Relaxed surfaces of CuGa3As2Te2 (P-4m2)

Miller indices refer to the conventional cell with roughly a = 4.2 Å, c = 11.9 Å. A slab's termination, or an adsorbate's site, needn't be the most stable one. Unless it was free, the lattice is the bulk crystal's, which may come from another functional.

A (001) slab (2 As, 1 Cu, 3 Ga and 2 Te atoms), relaxed in r2SCAN+rVV10 with the first 4 atoms held:
8
Lattice="4.0979 0 0 0 4.0979 0 0 0 24.5164" pbc="T T F"
Ga 2.049 2.049 10.243
As 0 2.049 11.615
Ga 0 0 12.996
As 2.049 0 14.378
Cu 0 0 7.326
Te 2.049 0 8.507
Ga 2.049 2.049 15.805
Te 0 2.049 17.38

A (114) slab (10 As, 5 Cu, 15 Ga and 10 Te atoms), relaxed in r2SCAN+rVV10:
40
Lattice="5.7954 0 0 0 16.4926 0 0 0 22.7582" pbc="T T F"
Te 1.402 6.253 6.725
Te 1.505 10.575 7.038
As 1.521 2.06 7.148
As 1.537 14.642 7.228
Cu 0.432 8.359 7.636
Ga 0.384 4.131 7.698
Ga 0.262 12.713 7.843
Ga 0.303 0.126 7.898
Cu 2.569 6.36 8.996
Te 4.228 8.339 9.138
Ga 2.79 2.069 9.258
Te 4.159 4.328 9.313
Ga 2.818 10.536 9.328
As 4.231 0.075 9.432
As 4.229 12.563 9.416
Ga 2.778 14.576 9.373
Te 1.353 6.333 11.262
Ga 5.677 8.503 11.326
As 1.364 10.498 11.331
Ga 5.677 0.045 11.432
Cu 5.646 4.274 11.379
Ga 5.736 12.52 11.379
As 1.364 14.543 11.427
Te 1.353 2.215 11.496
As 4.231 8.472 13.326
As 4.229 12.477 13.343
Te 4.159 4.22 13.445
Ga 2.778 10.464 13.385
Ga 2.818 14.505 13.43
Ga 2.79 6.479 13.501
Te 4.228 0.209 13.62
Cu 2.569 2.188 13.762
Ga 0.303 8.422 14.861
Ga 0.262 12.328 14.916
Cu 0.432 0.188 15.122
Ga 0.384 4.417 15.06
As 1.537 10.398 15.53
As 1.521 6.488 15.61
Te 1.505 14.465 15.72
Te 1.402 2.295 16.033

A (100) slab (6 As, 3 Cu, 9 Ga and 6 Te atoms), relaxed in r2SCAN+rVV10 with the first 8 atoms held:
24
Lattice="4.0979 0 0 0 11.7329 0 0 0 24.5049" pbc="T T F"
Cu 0 0 11.228
As 2.049 4.485 11.228
Ga 0 5.866 11.228
Te 2.049 10.256 11.228
Te 0 1.477 13.277
Ga 2.049 3.113 13.277
As 0 7.248 13.277
Ga 2.049 8.62 13.277
Te 2.049 9.995 6.886
As 2.049 4.351 6.972
Ga 0 5.5 7.646
Cu 0 11.252 7.591
Te 0 1.479 9.147
Ga 2.049 3.157 9.123
Ga 2.049 8.674 9.101
As 0 7.309 9.251
As 2.049 4.434 15.306
Te 2.049 10.345 15.348
Ga 0 5.862 15.352
Cu 0 0.233 15.525
Ga 2.049 2.363 16.596
Ga 2.049 8.215 16.843
As 0 7.064 17.498
Te 0 1.397 17.864
